Relaxed structures from a DFT study of interstitial H in amorphous In-Ga-Zn oxide (In:Ga:Zn = 5:1:3)

They can include metastable forms and reference structures, such as a clean host or a free molecule. Learned potentials proposed many of the starting structures, and made any amorphous part.

A periodic cell (Ga8HIn40O96Zn24, charge +1), relaxed in r2SCAN:
169
Lattice="12.8931 0 0 0 12.8931 0 0 0 12.8931" pbc="T T T"
In 1.099 10.555 0.004
O 3.811 4.092 0.098
In 9.792 8.428 0.072
In 5.679 10.251 0.138
In 6.411 6.885 0.295
O 11.566 1.372 0.452
O 1.469 2.605 0.457
Zn 2.714 5.662 0.54
O 8.814 12.56 0.617
Zn 0.282 4.133 0.713
O 4.276 6.92 0.724
O 4.829 12.072 0.651
O 2.015 12.288 0.762
O 6.092 2.044 1.074
O 0.113 9.179 1.074
O 9.443 2.83 1.234
O 6.96 4.861 1.228
O 8.255 7.264 1.158
Zn 8.03 1.422 1.274
In 3.323 2.346 1.391
In 9.136 5.024 1.359
O 0.997 5.773 1.408
O 7.218 10.13 1.546
Zn 0.866 7.616 1.845
O 4.519 9.627 1.838
O 10.553 6.414 2.038
O 9.962 9.404 2.02
In 8.836 11.281 2.24
In 3.684 11.835 2.322
O 12.175 3.753 2.448
Ga 4.177 7.86 2.368
In 11.121 1.814 2.509
Zn 11.817 9.542 2.56
O 3.833 0.978 2.865
O 2.629 3.678 2.859
O 2.446 7.852 2.938
O 7.41 0.917 3.101
Zn 5.639 1.611 3.066
O 5.359 6.624 3.125
In 9.113 7.627 3.146
O 0.145 1.171 3.247
O 10.018 12.891 3.245
In 6.611 5.008 3.281
In 12.036 5.75 3.305
In 6.213 9.826 3.367
O 8.636 5.314 3.49
O 12.49 7.836 3.465
In 0.872 3.129 3.724
O 2.296 11.223 3.811
O 5.451 3.423 3.909
O 5.234 11.613 3.957
O 11.967 10.738 4.14
Zn 3.708 4.363 4.196
O 8.165 10.839 4.213
Ga 8.686 1.379 4.298
O 7.321 8.183 4.289
O 4.584 8.775 4.306
Zn 2.735 9.396 4.279
O 10.241 2.423 4.356
In 0.503 12.385 4.418
O 0.883 5.323 4.532
Zn 2.042 6.828 4.568
Ga 5.388 7.213 4.988
O 10.072 8.219 5.01
In 9.379 4.214 5.126
In 10.246 11.846 5.101
O 11.163 5.255 5.214
Zn 6.756 12.161 5.223
O 3.746 6.1 5.268
In 12.206 8.734 5.339
O 7.823 2.83 5.399
O 6.498 5.597 5.444
In 3.679 12.092 5.387
O 1.491 8.491 5.502
O 8.479 0.188 5.717
O 1.948 0.261 5.778
O 0.696 2.984 5.823
In 8.304 9.314 5.822
In 5.902 3.582 6.04
O 11.906 12.889 6
O 5.234 0.347 6.125
O 3.68 3.515 6.059
Zn 2.36 2.069 6.426
Zn 10.163 6.769 6.409
In 0.111 5.206 6.522
O 3.609 10.343 6.59
In 11.992 2.016 6.679
O 5.695 7.936 6.743
O 6.733 10.652 6.716
O 9.567 10.762 6.781
Ga 3.531 5.204 6.912
O 12.563 10.09 6.907
Zn 8.202 1.628 7.041
O 9.008 5.221 7.007
O 12.035 7.124 6.984
Ga 5.218 9.662 7.238
In 7.146 6.415 7.303
In 1.716 9.538 7.27
O 8.667 7.953 7.443
O 10.085 2.189 7.481
O 1.94 5.679 7.615
O 6.325 2.376 7.667
Zn 12.7 12.061 7.669
Ga 4.97 1.057 7.779
O 5.191 5.097 7.753
O 12.139 4.007 8.03
Zn 10.913 10.16 7.979
Zn 8.047 11.611 7.95
O 3.227 1.548 8.105
O 0.074 1.212 8.415
O 1.444 11.306 8.541
In 10.008 4.043 8.569
O 8.339 0.522 8.706
Zn 11.68 7.287 8.864
O 2.132 8.409 8.935
O 4.971 9.786 9.105
O 11.317 11.777 9.128
In 1.98 0.329 9.198
O 5.643 0.387 9.319
In 10.389 0.75 9.268
O 6.933 6.81 9.354
O 10.839 8.93 9.423
In 8.756 8.573 9.484
O 8.105 3.877 9.572
O 8.097 10.519 9.562
In 6.93 2.071 9.708
O 10.329 5.838 9.722
In 2.056 6.343 9.689
In 0.146 3.117 9.809
In 5.384 5.182 9.821
Zn 5.358 11.516 9.923
Zn 5.532 8.151 9.964
O 10.926 2.63 10.135
O 1.96 4.211 10.098
In 2.436 10.067 10.106
O 12.865 6.563 10.195
O 4.089 6.743 10.236
O 3.314 11.985 10.362
O 5.2 3.246 10.592
In 8.372 5.678 10.714
Zn 11.599 10.543 10.714
O 1.358 1.546 10.814
O 0.421 9.567 11.069
O 9.678 0.428 11.219
In 3.07 2.93 11.258
Ga 11.354 5.69 11.338
O 8.637 7.696 11.344
In 8.463 11.565 11.359
H 8.313 1.218 11.595
O 6.489 5.427 11.649
Ga 0.256 7.811 11.644
O 6.415 11.696 11.591
O 7.436 1.697 11.722
O 12.265 4.128 11.845
O 1.919 7.048 11.929
O 5.706 8.488 11.915
O 10.076 10.373 12.03
Zn 3.652 7.983 12.056
O 3.039 9.873 12.122
In 10.475 2.8 12.189
O 9.708 4.862 12.195
O 12.509 11.951 12.194
Zn 3.405 12.407 12.21
O 11.496 7.291 12.301
O 3.941 1.403 12.364
Zn 5.847 0.583 12.592
In 0.634 0.834 12.75
In 5.905 3.666 12.693
Zn 10.699 12.502 12.76

A periodic cell (Ga8HIn40O96Zn24, charge +1), relaxed in HSE06:
169
Lattice="12.8931 0 0 0 12.8931 0 0 0 12.8931" pbc="T T T"
In 9.778 8.424 0.049
In 1.063 10.569 0.03
O 3.801 4.079 0.105
In 5.706 10.25 0.16
In 6.418 6.89 0.259
O 11.561 1.399 0.448
O 1.441 2.6 0.461
Zn 2.729 5.679 0.516
O 4.821 12.055 0.638
O 8.824 12.551 0.631
Zn 0.277 4.146 0.729
O 4.297 6.924 0.729
O 1.993 12.298 0.754
O 6.127 2.062 1.038
O 8.254 7.274 1.13
O 0.128 9.184 1.106
O 9.449 2.858 1.207
O 6.939 4.893 1.232
Zn 8.052 1.428 1.257
In 3.277 2.35 1.387
In 9.114 5.035 1.356
O 1.022 5.781 1.382
O 7.223 10.138 1.562
O 4.543 9.609 1.839
Zn 0.862 7.606 1.872
O 9.962 9.402 2.006
O 10.532 6.399 2.066
In 8.841 11.28 2.248
In 3.705 11.856 2.322
Ga 4.183 7.855 2.375
In 11.12 1.824 2.505
O 12.173 3.77 2.468
Zn 11.81 9.535 2.577
O 3.861 0.993 2.815
O 2.609 3.643 2.894
O 2.456 7.848 2.946
Zn 5.654 1.661 3.024
O 7.416 0.942 3.083
In 9.116 7.647 3.126
O 5.318 6.609 3.166
O 10.031 12.886 3.243
O 0.125 1.184 3.265
In 6.602 5.039 3.287
In 11.998 5.749 3.346
In 6.217 9.819 3.374
O 8.616 5.311 3.487
O 12.487 7.823 3.488
In 0.846 3.138 3.744
O 2.312 11.235 3.788
O 5.469 3.446 3.917
O 5.226 11.602 3.948
Zn 3.711 4.341 4.207
O 8.155 10.848 4.202
O 11.985 10.752 4.151
Ga 8.674 1.389 4.287
O 10.193 2.453 4.297
O 7.36 8.198 4.257
O 4.591 8.777 4.314
Zn 2.736 9.401 4.258
In 0.518 12.396 4.407
O 0.853 5.33 4.554
Zn 2.02 6.834 4.579
Ga 5.325 7.194 5.016
O 10.091 8.219 5.002
In 9.356 4.22 5.119
In 10.272 11.88 5.1
O 11.145 5.232 5.234
Zn 6.768 12.149 5.216
O 3.712 6.087 5.293
In 12.217 8.741 5.35
O 7.82 2.835 5.421
In 3.692 12.069 5.389
O 6.483 5.603 5.46
O 1.498 8.513 5.506
O 8.495 0.197 5.699
O 1.975 0.254 5.739
O 0.695 2.98 5.832
In 8.332 9.318 5.793
O 11.932 0.011 6.005
O 5.243 0.304 6.14
O 3.692 3.503 6.066
In 5.907 3.594 6.053
Zn 2.369 2.052 6.423
Zn 10.164 6.764 6.398
In 0.105 5.2 6.541
O 3.622 10.34 6.597
In 12.03 2.009 6.73
O 5.686 7.925 6.74
O 6.756 10.63 6.693
O 9.589 10.767 6.744
Ga 3.519 5.179 6.928
O 12.587 10.082 6.915
Zn 8.219 1.631 7.032
O 9.006 5.217 7.01
O 12.036 7.111 6.981
Ga 5.24 9.659 7.23
In 7.15 6.428 7.292
In 1.739 9.542 7.276
O 8.656 7.962 7.43
O 10.118 2.178 7.498
O 1.934 5.658 7.639
O 6.317 2.375 7.669
Zn 12.718 12.067 7.676
Ga 4.985 1.041 7.777
O 5.176 5.083 7.76
Zn 8.061 11.598 7.932
O 12.147 3.996 8.048
Zn 10.925 10.18 7.964
O 3.241 1.518 8.094
O 0.144 1.226 8.42
O 1.456 11.315 8.542
In 10.019 4.033 8.567
O 8.331 0.524 8.679
Zn 11.69 7.291 8.862
O 2.125 8.429 8.951
O 5.033 9.779 9.085
O 11.321 11.8 9.116
In 2.009 0.328 9.208
O 5.641 0.385 9.325
In 10.351 0.742 9.279
O 6.927 6.775 9.339
O 10.837 8.934 9.395
In 8.77 8.577 9.464
O 8.137 10.516 9.543
O 8.142 3.846 9.585
In 6.923 2.068 9.702
O 10.337 5.82 9.718
In 2.056 6.344 9.702
In 0.156 3.097 9.819
In 5.383 5.182 9.815
Zn 5.343 11.509 9.931
Zn 5.518 8.138 9.96
O 1.949 4.203 10.125
In 2.359 10.08 10.134
O 10.948 2.592 10.159
O 12.869 6.578 10.201
O 4.086 6.725 10.227
O 3.304 11.963 10.369
O 5.2 3.261 10.602
In 8.375 5.667 10.693
Zn 11.566 10.55 10.711
O 1.373 1.536 10.823
O 0.386 9.58 11.091
O 9.646 0.368 11.199
In 3.078 2.928 11.261
Ga 11.348 5.707 11.337
O 8.643 7.684 11.305
In 8.451 11.532 11.354
H 8.298 1.169 11.565
O 6.5 5.42 11.641
Ga 0.255 7.817 11.646
O 6.42 11.657 11.595
O 7.428 1.648 11.688
O 12.254 4.151 11.852
O 1.925 7.069 11.91
O 5.694 8.498 11.92
O 10.046 10.34 12.014
Zn 3.645 8.019 12.087
O 2.976 9.884 12.13
In 10.496 2.85 12.197
O 9.701 4.889 12.197
O 12.486 11.961 12.218
Zn 3.391 12.402 12.218
O 11.493 7.302 12.302
O 3.927 1.405 12.37
Zn 5.835 0.587 12.584
In 0.62 0.836 12.744
In 5.887 3.689 12.702
Zn 10.68 12.537 12.758

A periodic cell (Ga8In40O96Zn24), relaxed in r2SCAN:
168
Lattice="12.8931 0 0 0 12.8931 0 0 0 12.8931" pbc="T T T"
In 9.783 8.433 0.049
In 1.083 10.513 0.012
In 5.723 10.267 0.152
In 6.385 6.846 0.334
O 11.586 1.33 0.451
Zn 2.68 5.638 0.461
O 1.434 2.544 0.635
O 8.87 12.496 0.573
Zn 0.26 4.09 0.709
O 4.251 6.911 0.732
O 4.838 12.086 0.683
O 2.017 12.217 0.801
Zn 8.062 1.386 1.03
O 8.252 7.25 1.141
O 0.095 9.133 1.07
O 9.465 2.802 1.195
O 6.973 4.815 1.222
O 5.517 2.215 1.251
In 9.143 4.976 1.346
In 3.379 2.351 1.393
O 0.975 5.754 1.369
O 7.235 10.121 1.571
O 4.531 9.634 1.841
Zn 0.874 7.583 1.854
O 10.544 6.372 2.047
O 9.966 9.371 2.006
In 8.868 11.253 2.226
In 3.657 11.837 2.34
Ga 4.186 7.855 2.373
In 11.11 1.797 2.484
O 12.175 3.729 2.464
Zn 11.814 9.508 2.565
O 7.421 1.093 2.889
O 2.658 3.692 2.861
O 2.452 7.851 2.94
O 3.733 0.928 3.016
Zn 5.575 1.573 3.136
O 5.42 6.621 3.086
In 9.094 7.585 3.134
O 9.988 12.874 3.218
O 0.112 1.134 3.272
In 6.586 4.925 3.272
In 12.036 5.716 3.305
In 6.221 9.836 3.381
O 8.611 5.285 3.48
O 12.489 7.808 3.466
In 0.904 3.071 3.677
O 2.296 11.202 3.855
O 5.445 3.389 4.018
O 5.266 11.621 4.004
O 11.949 10.719 4.133
Ga 8.619 1.397 4.217
Zn 3.703 4.308 4.246
O 8.197 10.826 4.214
O 10.189 2.415 4.301
O 7.323 8.183 4.299
O 4.599 8.746 4.286
Zn 2.76 9.383 4.312
In 0.494 12.357 4.435
O 0.887 5.314 4.524
Zn 2.061 6.807 4.56
Ga 5.437 7.195 4.962
O 10.069 8.191 5.003
In 9.362 4.195 5.122
In 10.212 11.864 5.081
O 11.15 5.232 5.215
O 3.772 6.086 5.252
In 12.211 8.709 5.335
Zn 6.726 12.135 5.314
O 7.805 2.821 5.408
O 6.521 5.595 5.447
In 3.67 12.143 5.389
O 1.498 8.465 5.507
O 8.421 0.214 5.656
O 1.91 0.236 5.843
O 0.71 2.963 5.793
In 8.326 9.309 5.819
O 11.877 12.883 5.988
O 3.668 3.505 6.12
In 5.915 3.585 6.121
O 5.221 0.338 6.226
Zn 10.16 6.745 6.404
Zn 2.355 2.055 6.475
In 0.118 5.196 6.504
O 3.623 10.342 6.566
In 12 2.017 6.661
O 5.699 7.938 6.728
O 6.754 10.64 6.744
O 9.568 10.781 6.779
Ga 3.533 5.221 6.91
O 12.577 10.088 6.879
O 8.998 5.21 7.018
O 12.027 7.11 6.98
Zn 8.186 1.611 7.056
Ga 5.222 9.656 7.242
In 7.146 6.429 7.305
In 1.729 9.547 7.255
O 10.082 2.178 7.444
O 8.671 7.963 7.455
O 1.939 5.713 7.589
Zn 12.708 12.061 7.643
O 5.195 5.114 7.748
O 6.372 2.379 7.755
Ga 4.997 1.092 7.879
O 12.146 3.995 8
Zn 10.93 10.148 7.951
Zn 8.069 11.6 7.985
O 3.228 1.542 8.169
O 0.047 1.183 8.405
O 1.43 11.296 8.544
In 10.004 4.021 8.562
O 8.378 0.51 8.744
Zn 11.663 7.241 8.867
O 2.134 8.407 8.915
O 5.008 9.774 9.107
O 11.33 11.748 9.107
In 1.952 0.317 9.232
In 10.453 0.746 9.245
O 5.686 0.387 9.401
O 6.937 6.785 9.358
O 10.853 8.912 9.394
In 8.769 8.599 9.496
O 8.135 10.549 9.604
O 8.152 3.803 9.654
O 10.326 5.815 9.72
In 2.057 6.347 9.675
In 0.139 3.15 9.821
In 5.37 5.178 9.825
In 7.012 2.001 9.897
O 1.963 4.215 10.039
Zn 5.554 8.145 9.991
Zn 5.372 11.497 9.954
O 10.942 2.653 10.079
In 2.403 10.048 10.107
O 12.864 6.528 10.188
O 4.09 6.757 10.222
O 3.311 11.946 10.341
O 5.181 3.234 10.514
In 8.365 5.66 10.726
Zn 11.596 10.511 10.684
O 1.314 1.575 10.819
O 0.407 9.527 11.065
O 9.799 0.495 11.223
In 3.106 2.912 11.159
O 8.647 7.686 11.328
Ga 11.329 5.633 11.355
In 8.481 11.699 11.367
Ga 0.235 7.771 11.639
O 6.426 11.684 11.608
O 6.474 5.428 11.652
O 12.26 4.081 11.841
O 1.922 7.056 11.908
O 5.706 8.48 11.945
O 10.087 10.383 12
O 7.177 1.883 12.063
In 10.396 2.663 12.119
Zn 3.662 7.988 12.065
O 3.027 9.876 12.121
O 9.704 4.814 12.181
O 12.579 11.939 12.152
Zn 3.393 12.296 12.214
O 3.791 1.318 12.281
O 11.476 7.255 12.292
Zn 5.695 0.694 12.672
In 5.905 3.63 12.667
Zn 10.772 12.455 12.73
In 0.678 0.82 12.776
O 3.747 4.114 12.838

A periodic cell (Ga8HIn40O96Zn24, charge -1), relaxed in r2SCAN:
169
Lattice="12.8931 0 0 0 12.8931 0 0 0 12.8931" pbc="T T T"
In 1.017 10.581 0.037
In 9.746 8.465 0.061
O 3.932 4.008 0.181
In 5.691 10.187 0.153
O 11.475 1.459 0.417
In 6.321 6.799 0.413
O 1.466 2.648 0.563
Zn 0.211 4.171 0.65
O 4.815 12.033 0.607
O 8.761 12.587 0.593
O 1.963 12.286 0.846
O 4.17 6.831 0.851
O 5.955 1.899 1.03
Zn 2.851 5.339 1.116
O 0.079 9.157 1.076
Zn 7.937 1.456 1.191
O 8.227 7.247 1.152
O 6.959 4.821 1.303
In 3.396 2.268 1.382
O 9.402 2.847 1.42
In 9.152 5.007 1.378
O 1.01 5.757 1.457
O 7.228 10.1 1.547
Zn 0.902 7.618 1.807
O 4.517 9.604 1.847
O 10.556 6.421 2.047
O 9.947 9.416 2.021
In 8.818 11.311 2.224
In 3.682 11.798 2.301
Ga 4.176 7.858 2.45
In 11.095 1.878 2.492
O 12.19 3.789 2.453
Zn 11.802 9.523 2.574
O 2.716 3.783 2.793
O 3.792 0.942 2.918
O 2.432 7.867 2.977
O 7.418 0.962 3.099
O 5.405 6.593 3.137
In 9.101 7.618 3.135
O 10.023 0 3.232
O 0.154 1.214 3.216
Zn 5.613 1.53 3.171
In 12.057 5.777 3.308
In 6.635 4.944 3.359
In 6.239 9.815 3.382
O 8.654 5.321 3.528
O 12.517 7.85 3.483
In 0.921 3.17 3.67
O 2.315 11.226 3.822
O 5.234 11.596 3.922
O 5.464 3.367 3.982
O 12.014 10.761 4.116
O 8.107 10.859 4.169
Ga 8.677 1.397 4.321
Zn 3.745 4.326 4.257
O 7.333 8.17 4.306
O 4.597 8.736 4.294
Zn 2.761 9.417 4.347
O 10.251 2.409 4.403
In 0.538 12.423 4.387
O 0.915 5.324 4.532
Zn 2.051 6.845 4.611
Ga 5.429 7.186 5.005
O 10.088 8.204 4.979
In 9.402 4.207 5.147
In 10.299 11.894 5.084
O 11.199 5.237 5.212
Zn 6.777 12.171 5.19
O 3.761 6.09 5.281
In 12.215 8.771 5.351
In 3.724 12.149 5.355
O 7.829 2.834 5.482
O 6.5 5.552 5.484
O 1.505 8.498 5.539
O 8.485 0.199 5.739
O 1.973 0.265 5.778
O 0.742 2.98 5.79
In 8.338 9.341 5.812
O 5.256 0.603 5.858
O 11.956 0.039 5.978
O 3.671 3.513 6.107
In 5.897 3.501 6.151
Zn 10.17 6.782 6.379
Zn 2.381 2.05 6.482
In 0.129 5.216 6.526
O 3.629 10.36 6.53
O 6.725 10.584 6.615
O 9.676 10.716 6.638
In 12.021 2.056 6.683
O 5.673 7.901 6.752
Ga 3.545 5.219 6.943
O 12.6 10.127 6.913
O 9.043 5.247 6.992
O 12.035 7.141 6.962
Zn 8.205 1.604 7.111
Ga 5.216 9.648 7.247
In 7.155 6.404 7.33
In 1.743 9.588 7.284
O 8.658 7.96 7.435
O 10.102 2.183 7.489
O 1.945 5.703 7.618
Ga 5.057 0.93 7.684
Zn 12.744 12.095 7.651
O 6.33 2.287 7.838
O 5.21 5.05 7.761
O 12.142 4.013 8.026
Zn 10.892 10.22 7.964
O 3.337 1.438 8.115
Zn 7.565 11.74 8.111
O 0.127 1.242 8.398
O 5.733 12.369 8.466
In 9.999 4.068 8.575
O 1.469 11.342 8.567
Zn 11.627 7.307 8.834
O 8.306 0.634 8.854
O 2.099 8.429 8.938
O 4.936 9.642 9.102
O 11.355 11.818 9.097
In 1.987 0.369 9.251
In 10.405 0.77 9.262
O 6.918 6.824 9.369
O 10.823 8.966 9.394
O 8.025 4.032 9.465
In 8.732 8.629 9.455
O 8.266 10.621 9.504
O 10.3 5.867 9.724
In 2.029 6.354 9.728
In 5.418 5.143 9.836
In 0.096 3.171 9.895
In 7.099 2.157 9.953
Zn 5.453 8.064 10.034
Zn 5.24 11.398 9.986
O 10.849 2.686 10.139
O 1.974 4.206 10.073
O 12.821 6.595 10.14
In 2.367 10.054 10.149
O 4.062 6.644 10.228
O 3.328 11.978 10.377
O 5.176 3.246 10.625
Zn 11.52 10.591 10.69
H 6.093 0.825 10.843
O 1.305 1.584 10.849
In 8.363 5.733 10.759
O 0.338 9.652 11.056
O 9.781 0.407 11.215
In 3.069 2.999 11.312
Ga 11.326 5.677 11.344
O 8.605 7.776 11.322
In 8.451 11.669 11.345
O 6.411 11.446 11.531
Ga 0.168 7.872 11.561
O 6.49 5.458 11.692
O 12.344 4.201 11.77
O 1.832 7.187 11.834
O 7.858 2.507 11.956
O 5.559 8.373 12.01
O 10.055 10.421 12.046
In 9.991 2.611 12.122
O 9.724 4.869 12.212
Zn 3.546 7.928 12.2
O 2.96 9.913 12.169
O 3.74 1.33 12.347
O 11.444 7.319 12.268
O 12.506 12.014 12.254
Zn 3.298 12.299 12.253
Zn 5.661 0.586 12.449
In 6.087 3.596 12.68
In 0.587 0.916 12.805
Zn 10.694 12.519 12.798

A periodic cell (Ga8HIn40O96Zn24, charge -1), relaxed in HSE06:
169
Lattice="12.8931 0 0 0 12.8931 0 0 0 12.8931" pbc="T T T"
In 9.729 8.461 0.038
In 0.966 10.604 0.079
O 3.938 3.988 0.185
In 5.73 10.186 0.165
O 11.469 1.49 0.412
In 6.331 6.808 0.354
O 1.435 2.646 0.56
O 4.815 12.012 0.588
O 8.767 12.571 0.607
Zn 0.203 4.183 0.663
O 1.943 12.3 0.845
O 4.203 6.847 0.851
O 6.002 1.914 1.011
Zn 2.875 5.369 1.045
O 8.22 7.261 1.123
O 0.092 9.153 1.108
Zn 7.968 1.454 1.192
O 6.946 4.853 1.296
In 3.333 2.283 1.383
O 9.411 2.872 1.398
In 9.133 5.017 1.374
O 1.052 5.765 1.397
O 7.236 10.102 1.56
Zn 0.89 7.598 1.848
O 4.539 9.583 1.835
O 9.946 9.412 2.009
O 10.533 6.409 2.072
In 8.82 11.305 2.236
In 3.701 11.817 2.293
In 11.09 1.9 2.485
O 12.185 3.818 2.475
Ga 4.188 7.853 2.462
Zn 11.795 9.513 2.59
O 2.685 3.748 2.833
O 3.822 0.954 2.863
O 2.443 7.855 2.983
O 7.424 0.972 3.096
Zn 5.629 1.579 3.115
In 9.096 7.635 3.115
O 0.132 1.235 3.235
O 5.358 6.565 3.181
O 10.038 12.878 3.222
In 6.629 4.967 3.355
In 12 5.777 3.366
In 6.236 9.811 3.382
O 8.637 5.31 3.524
O 12.512 7.833 3.508
In 0.891 3.186 3.698
O 2.328 11.235 3.795
O 5.217 11.582 3.906
O 5.484 3.385 3.988
O 12.047 10.772 4.116
O 8.072 10.866 4.156
Ga 8.662 1.403 4.323
Zn 3.75 4.308 4.262
O 7.362 8.186 4.271
O 4.6 8.735 4.294
Zn 2.75 9.418 4.314
O 10.204 2.432 4.351
In 0.556 12.438 4.37
O 0.876 5.336 4.556
Zn 2.031 6.848 4.623
Ga 5.371 7.161 5.025
O 10.101 8.186 4.963
In 9.376 4.208 5.146
In 10.341 11.932 5.073
O 11.18 5.205 5.243
Zn 6.787 12.164 5.191
O 3.729 6.075 5.306
In 12.218 8.783 5.365
In 3.736 12.12 5.352
O 7.825 2.834 5.506
O 6.496 5.556 5.49
O 1.51 8.518 5.54
O 8.511 0.201 5.732
O 2.003 0.262 5.733
O 0.741 2.981 5.806
In 8.354 9.348 5.781
O 5.262 0.544 5.883
O 11.987 0.055 5.976
O 3.684 3.497 6.11
In 5.905 3.516 6.164
Zn 10.171 6.778 6.371
Zn 2.394 2.032 6.474
O 3.645 10.359 6.544
O 9.744 10.677 6.549
In 0.124 5.211 6.551
O 6.748 10.583 6.619
In 12.062 2.048 6.736
O 5.679 7.895 6.733
O 12.626 10.115 6.924
Ga 3.533 5.19 6.957
O 9.041 5.246 6.995
O 12.035 7.128 6.964
Zn 8.22 1.607 7.107
Ga 5.241 9.64 7.235
In 7.165 6.42 7.311
In 1.767 9.59 7.287
O 8.645 7.98 7.424
O 10.135 2.177 7.496
O 1.941 5.679 7.641
Ga 5.063 0.922 7.691
O 5.206 5.028 7.748
Zn 12.75 12.094 7.657
O 6.319 2.287 7.84
Zn 10.894 10.235 7.948
O 3.34 1.418 8.113
O 12.159 4.003 8.053
Zn 7.528 11.741 8.149
O 0.17 1.23 8.405
O 5.731 12.392 8.522
In 10.015 4.058 8.571
O 1.47 11.348 8.569
O 8.305 0.656 8.846
Zn 11.641 7.306 8.841
O 2.103 8.458 8.956
O 5.02 9.617 9.076
O 11.345 11.832 9.088
In 2.001 0.368 9.257
In 10.381 0.764 9.278
O 6.919 6.78 9.345
In 8.734 8.642 9.437
O 10.816 8.964 9.366
O 8.06 4.008 9.46
O 8.332 10.637 9.486
O 10.314 5.848 9.721
In 2.038 6.358 9.74
In 5.436 5.113 9.809
In 0.103 3.173 9.93
In 7.114 2.15 9.955
Zn 5.424 8.023 10.019
Zn 5.206 11.356 9.991
O 10.865 2.662 10.147
O 1.967 4.205 10.118
O 4.071 6.59 10.163
O 12.833 6.607 10.157
In 2.26 10.074 10.182
O 3.302 11.954 10.384
O 5.19 3.238 10.631
In 8.368 5.723 10.728
Zn 11.469 10.571 10.673
H 6.144 0.802 10.875
O 1.31 1.578 10.852
O 0.289 9.661 11.09
O 9.748 0.39 11.212
In 3.09 2.992 11.309
Ga 11.318 5.688 11.348
O 8.608 7.764 11.282
In 8.444 11.653 11.348
O 6.427 11.379 11.51
Ga 0.172 7.872 11.578
O 6.5 5.449 11.669
O 12.319 4.208 11.777
O 1.86 7.233 11.804
O 7.878 2.538 11.934
O 5.535 8.386 12.001
O 10.023 10.392 12.032
In 9.995 2.65 12.116
O 9.71 4.894 12.213
O 2.882 9.953 12.186
O 11.44 7.325 12.273
Zn 3.527 8.02 12.274
O 12.48 12.031 12.291
Zn 3.283 12.283 12.261
O 3.721 1.33 12.362
Zn 5.633 0.61 12.465
In 6.107 3.603 12.676
In 0.573 0.922 12.795
Zn 10.674 12.558 12.803
